Relaxed structures from a DFT study of the Σ11 (113)[1-10] symmetric tilt grain boundary in CsCl-type IrAl

They can include metastable forms and reference structures, such as a clean host or a free molecule. Learned potentials proposed many of the starting structures, and made any amorphous part.

One form of the boundary (IrAl), relaxed in r2SCAN:
{"group": "Cmc2_1", "cell": {"a": 4.234, "b": 14.041, "c": 26.274}, "sites": [["Al", "4a", 0, 0.0448, 0.6145], ["Al", "4a", 0, 0.0465, 0.0085], ["Al", "4a", 0, 0.1291, 0.3269], ["Al", "4a", 0, 0.1362, 0.7161], ["Al", "4a", 0, 0.1382, 0.9058], ["Al", "4a", 0, 0.2225, 0.4417], ["Al", "4a", 0, 0.2227, 0.1815], ["Al", "4a", 0, 0.2381, 0.8098], ["Al", "4a", 0, 0.3182, 0.5438], ["Al", "4a", 0, 0.3192, 0.0786], ["Al", "4a", 0, 0.4128, 0.6475], ["Al", "4a", 0, 0.4131, 0.9745], ["Al", "4a", 0, 0.4965, 0.3656], ["Al", "4a", 0, 0.4992, 0.7564], ["Ir", "4a", 0, 0.0417, 0.4207], ["Ir", "4a", 0, 0.0425, 0.2009], ["Ir", "4a", 0, 0.0531, 0.812], ["Ir", "4a", 0, 0.1338, 0.5259], ["Ir", "4a", 0, 0.1353, 0.0958], ["Ir", "4a", 0, 0.2276, 0.6276], ["Ir", "4a", 0, 0.229, 0.9937], ["Ir", "4a", 0, 0.3111, 0.3605], ["Ir", "4a", 0, 0.3141, 0.2617], ["Ir", "4a", 0, 0.3232, 0.7294], ["Ir", "4a", 0, 0.3261, 0.8904], ["Ir", "4a", 0, 0.4071, 0.4581], ["Ir", "4a", 0, 0.4075, 0.1637], ["Ir", "4a", 0, 0.4996, 0.5609]]}

One form of the boundary (IrAl), relaxed in r2SCAN:
{"group": "Cmc2_1", "cell": {"a": 4.234, "b": 14.041, "c": 26.274}, "sites": [["Al", "4a", 0, 0.0008, 0.2235], ["Al", "4a", 0, 0.0035, 0.8327], ["Al", "4a", 0, 0.0869, 0.4416], ["Al", "4a", 0, 0.0872, 0.1147], ["Al", "4a", 0, 0.1809, 0.5457], ["Al", "4a", 0, 0.1818, 0.0109], ["Al", "4a", 0, 0.2619, 0.2769], ["Al", "4a", 0, 0.2773, 0.6486], ["Al", "4a", 0, 0.2775, 0.9089], ["Al", "4a", 0, 0.3618, 0.373], ["Al", "4a", 0, 0.3638, 0.1832], ["Al", "4a", 0, 0.3709, 0.794], ["Al", "4a", 0, 0.4535, 0.4756], ["Al", "4a", 0, 0.4551, 0.0817], ["Ir", "4a", 0, 0.0004, 0.028], ["Ir", "4a", 0, 0.0925, 0.6309], ["Ir", "4a", 0, 0.0929, 0.9253], ["Ir", "4a", 0, 0.1739, 0.3576], ["Ir", "4a", 0, 0.1768, 0.1966], ["Ir", "4a", 0, 0.1859, 0.7288], ["Ir", "4a", 0, 0.1889, 0.8276], ["Ir", "4a", 0, 0.271, 0.4608], ["Ir", "4a", 0, 0.2724, 0.0948], ["Ir", "4a", 0, 0.3647, 0.563], ["Ir", "4a", 0, 0.3662, 0.993], ["Ir", "4a", 0, 0.4469, 0.2791], ["Ir", "4a", 0, 0.4575, 0.668], ["Ir", "4a", 0, 0.4583, 0.8878]]}

One form of the boundary (IrAl), relaxed in r2SCAN:
{"group": "Cmc2_1", "cell": {"a": 4.234, "b": 14.041, "c": 26.192}, "sites": [["Al", "4a", 0, 0.0354, 0.1167], ["Al", "4a", 0, 0.0537, 0.3288], ["Al", "4a", 0, 0.0554, 0.7241], ["Al", "4a", 0, 0.1261, 0.0088], ["Al", "4a", 0, 0.1419, 0.4409], ["Al", "4a", 0, 0.2196, 0.9063], ["Al", "4a", 0, 0.2367, 0.5439], ["Al", "4a", 0, 0.3048, 0.1761], ["Al", "4a", 0, 0.3087, 0.2736], ["Al", "4a", 0, 0.3214, 0.8028], ["Al", "4a", 0, 0.3347, 0.6497], ["Al", "4a", 0, 0.4016, 0.0792], ["Al", "4a", 0, 0.4172, 0.369], ["Al", "4a", 0, 0.4927, 0.9746], ["Ir", "4a", 0, 0.0378, 0.922], ["Ir", "4a", 0, 0.0532, 0.526], ["Ir", "4a", 0, 0.1195, 0.2024], ["Ir", "4a", 0, 0.1304, 0.8211], ["Ir", "4a", 0, 0.1457, 0.6268], ["Ir", "4a", 0, 0.2158, 0.0937], ["Ir", "4a", 0, 0.2313, 0.358], ["Ir", "4a", 0, 0.2315, 0.7255], ["Ir", "4a", 0, 0.3105, 0.9917], ["Ir", "4a", 0, 0.3269, 0.4588], ["Ir", "4a", 0, 0.4042, 0.888], ["Ir", "4a", 0, 0.4193, 0.5618], ["Ir", "4a", 0, 0.4873, 0.1675], ["Ir", "4a", 0, 0.4964, 0.7787]]}

One form of the boundary (54 Al and 54 Ir atoms), relaxed in r2SCAN:
108
Lattice="8.4672 0 0 -2.1168 7.0206 0 0 0 25.4308" pbc="T T T"
Al 0.083 2.577 0.282
Al 4.325 2.585 0.279
Ir 0.086 0.02 0.748
Ir 4.322 0.031 0.741
Al 2.196 4.494 1.18
Al 6.442 4.491 1.171
Ir 2.194 1.918 1.63
Ir 6.445 1.934 1.651
Al 0.087 6.4 2.099
Al 4.325 6.416 2.126
Ir 0.071 3.839 2.52
Ir 4.337 3.839 2.506
Al 4.32 1.255 2.987
Al 0.08 1.289 3.07
Ir 2.206 5.746 3.376
Ir 6.443 5.743 3.436
Al 2.194 3.117 3.838
Al 6.445 3.164 3.957
Ir 2.201 0.622 4.367
Ir 6.431 0.625 4.397
Al 0.083 5.096 4.818
Al 4.367 5.093 4.797
Ir 4.319 2.469 5.184
Ir 0.094 2.519 5.316
Al 2.17 6.99 5.727
Al -2.053 6.991 5.753
Ir 2.211 4.39 5.873
Ir 6.499 4.387 6.124
Al 6.543 1.893 7.031
Al 2.042 1.908 7.11
Ir 0.064 6.346 7.08
Ir 4.22 6.32 7.115
Al 4.382 3.815 7.197
Ir 2.061 4.342 8.334
Al 6.32 6.872 8.449
Al 2.079 6.961 8.473
Ir -0.043 2.476 8.848
Ir 4.08 2.429 9.089
Al -0.194 4.997 9.236
Al 4.187 5.093 9.458
Ir 2.034 0.521 9.823
Ir 6.284 0.623 9.781
Al 6.27 3.19 10.05
Al 2.001 3.059 10.369
Ir 2.027 5.694 10.811
Ir 6.271 5.677 10.755
Al -0.086 1.237 11.11
Al 4.161 1.187 11.222
Ir -0.11 3.788 11.636
Ir 4.164 3.786 11.693
Al -0.092 6.345 12.077
Al 4.153 6.373 12.057
Ir 6.277 1.885 12.513
Ir 2.021 1.86 12.554
Al 2.025 4.436 12.994
Al 6.268 4.443 12.998
Ir 2.029 6.99 13.456
Ir 6.265 7 13.463
Al -0.092 2.529 13.886
Al 4.154 2.526 13.896
Ir 4.156 5.102 14.346
Ir -0.095 5.087 14.366
Al 2.026 0.605 14.841
Al 6.263 0.621 14.814
Ir 2.014 3.181 15.221
Ir 6.279 3.181 15.235
Al 2.03 5.765 15.703
Al 6.27 5.732 15.786
Ir 4.145 1.274 16.091
Ir -0.092 1.278 16.151
Al 4.156 3.903 16.553
Al -0.094 3.857 16.672
Ir -0.08 6.396 17.112
Ir 4.15 6.399 17.082
Al 1.983 1.928 17.512
Al 6.267 1.924 17.533
Ir 2.032 4.552 17.899
Ir 6.256 4.502 18.032
Al 4.18 0.03 18.442
Al 8.403 0.029 18.468
Ir 4.14 2.631 18.588
Ir -0.148 2.634 18.84
Al -0.192 5.128 19.746
Ir 2.13 0.7 19.831
Ir 6.287 0.675 19.796
Al 4.308 5.113 19.825
Al 1.968 3.206 19.912
Ir 4.289 2.679 21.05
Al 0.03 0.148 21.164
Al 4.271 0.059 21.189
Ir 6.394 4.544 21.563
Ir 2.271 4.592 21.804
Al 6.545 2.024 21.952
Al 2.164 1.927 22.173
Ir 0.067 6.397 22.496
Ir 4.317 6.5 22.538
Al 0.08 3.83 22.766
Al 4.349 3.961 23.085
Ir 0.08 1.344 23.47
Ir 4.324 1.326 23.526
Al 6.436 5.783 23.825
Al 2.19 5.834 23.938
Ir 2.186 3.234 24.408
Ir 6.461 3.233 24.351
Al 2.198 0.648 24.772
Al 6.443 0.676 24.793
Ir 0.073 5.136 25.228
Ir 4.329 5.161 25.27

One form of the boundary (IrAl), relaxed in r2SCAN:
{"group": "Cmc2_1", "cell": {"a": 4.234, "b": 14.041, "c": 26.192}, "sites": [["Al", "4a", 0, 0.0352, 0.3838], ["Al", "4a", 0, 0.0539, 0.1718], ["Al", "4a", 0, 0.0556, 0.7765], ["Al", "4a", 0, 0.1258, 0.4917], ["Al", "4a", 0, 0.1421, 0.0596], ["Al", "4a", 0, 0.2193, 0.5942], ["Al", "4a", 0, 0.237, 0.9566], ["Al", "4a", 0, 0.3046, 0.3244], ["Al", "4a", 0, 0.3089, 0.2269], ["Al", "4a", 0, 0.3211, 0.6976], ["Al", "4a", 0, 0.3349, 0.8507], ["Al", "4a", 0, 0.4014, 0.4213], ["Al", "4a", 0, 0.4175, 0.1315], ["Al", "4a", 0, 0.4924, 0.5259], ["Ir", "4a", 0, 0.0375, 0.5785], ["Ir", "4a", 0, 0.0534, 0.9745], ["Ir", "4a", 0, 0.1192, 0.2981], ["Ir", "4a", 0, 0.1302, 0.6795], ["Ir", "4a", 0, 0.1459, 0.8738], ["Ir", "4a", 0, 0.2155, 0.4068], ["Ir", "4a", 0, 0.2316, 0.1426], ["Ir", "4a", 0, 0.2316, 0.775], ["Ir", "4a", 0, 0.3102, 0.5088], ["Ir", "4a", 0, 0.3272, 0.0417], ["Ir", "4a", 0, 0.404, 0.6125], ["Ir", "4a", 0, 0.4196, 0.9387], ["Ir", "4a", 0, 0.4871, 0.333], ["Ir", "4a", 0, 0.4961, 0.7218]]}

The cleaved cell (28 Al and 28 Ir atoms), relaxed in r2SCAN:
56
Lattice="4.2336 0 0 2.1168 7.0206 0 0 0 39.2737" pbc="T T F"
Al 2.118 3.851 7.159
Ir 2.118 6.276 7.634
Al 4.235 1.752 7.921
Ir 4.235 4.27 8.312
Al 4.235 6.944 8.621
Ir 2.118 2.438 9.275
Al 2.118 5.04 9.739
Ir 4.235 0.588 10.215
Al 4.235 3.151 10.592
Ir 4.235 5.707 11.064
Al 2.118 1.231 11.515
Ir 2.118 3.797 12.002
Al 2.118 6.353 12.434
Ir 4.235 1.886 12.876
Al 4.235 4.458 13.324
Ir 4.235 7.009 13.791
Al 2.118 2.538 14.247
Ir 2.118 5.116 14.701
Al 4.235 0.632 15.191
Ir 4.235 3.195 15.541
Al 4.235 5.791 16.061
Ir 2.118 1.297 16.489
Al 2.118 3.891 16.954
Ir 2.118 6.422 17.461
Al 4.235 1.91 17.862
Ir 4.235 4.536 18.212
Al 4.235 7.009 18.921
Ir 2.118 2.605 19.06
Al 4.235 3.347 20.322
Ir 4.235 0.749 20.388
Al 2.118 5.216 20.77
Ir 2.118 2.664 21.651
Al 2.118 0.061 21.793
Ir 4.235 4.594 22.432
Al 4.235 1.952 22.846
Ir 2.118 6.446 23.237
Al 2.118 3.909 23.784
Ir 2.118 1.319 24.217
Al 4.235 5.815 24.649
Ir 4.235 3.235 25.132
Al 4.235 0.671 25.545
Ir 2.118 5.155 25.992
Al 2.118 2.57 26.473
Ir 2.118 0.019 26.914
Al 4.235 4.484 27.378
Ir 4.235 1.929 27.809
Al 2.118 6.408 28.317
Ir 2.118 3.854 28.677
Al 2.118 1.272 29.206
Ir 4.235 5.728 29.575
Al 4.235 3.107 30.114
Ir 4.235 0.568 30.552
Al 2.118 5.1 31.076
Ir 2.118 2.47 31.349
Al 4.235 6.979 31.868
Ir 4.235 4.459 32.114

The cleaved cell (28 Al and 28 Ir atoms), relaxed in r2SCAN:
56
Lattice="4.2336 0 0 2.1168 7.0206 0 0 0 39.2737" pbc="T T F"
Al 2.118 5.213 7.167
Ir 4.235 0.617 7.635
Al 4.235 3.118 7.934
Ir 4.235 5.639 8.319
Al 2.118 1.284 8.641
Ir 2.118 3.802 9.282
Al 2.118 6.413 9.749
Ir 4.235 1.949 10.215
Al 4.235 4.523 10.599
Ir 2.118 0.057 11.07
Al 2.118 2.596 11.531
Ir 2.118 5.178 12.004
Al 4.235 0.692 12.485
Ir 4.235 3.268 12.849
Al 4.235 5.864 13.34
Ir 2.118 1.368 13.79
Al 2.118 3.965 14.242
Ir 2.118 6.496 14.772
Al 4.235 1.987 15.149
Ir 4.235 4.618 15.516
Al 2.118 0.073 16.203
Ir 2.118 2.689 16.354
Al 4.235 3.403 17.613
Ir 4.235 0.814 17.674
Al 2.118 5.267 17.977
Ir 2.118 2.718 18.944
Al 2.118 0.112 19.07
Ir 4.235 4.649 19.72
Al 4.235 2.007 20.128
Ir 2.118 6.5 20.526
Al 2.118 3.97 21.063
Ir 2.118 1.376 21.505
Al 4.235 5.872 21.925
Ir 4.235 3.292 22.429
Al 4.235 0.729 22.816
Ir 2.118 5.21 23.292
Al 2.118 2.632 23.747
Ir 2.118 0.081 24.203
Al 4.235 4.552 24.658
Ir 4.235 1.991 25.101
Al 2.118 6.461 25.567
Ir 2.118 3.909 25.984
Al 2.118 1.343 26.472
Ir 4.235 5.807 26.904
Al 4.235 3.247 27.372
Ir 4.235 0.702 27.795
Al 2.118 5.17 28.312
Ir 2.118 2.621 28.674
Al 2.118 0.042 29.203
Ir 4.235 4.498 29.565
Al 4.235 1.875 30.114
Ir 2.118 6.358 30.536
Al 2.118 3.874 31.079
Ir 2.118 1.238 31.344
Al 4.235 5.748 31.862
Ir 4.235 3.234 32.107
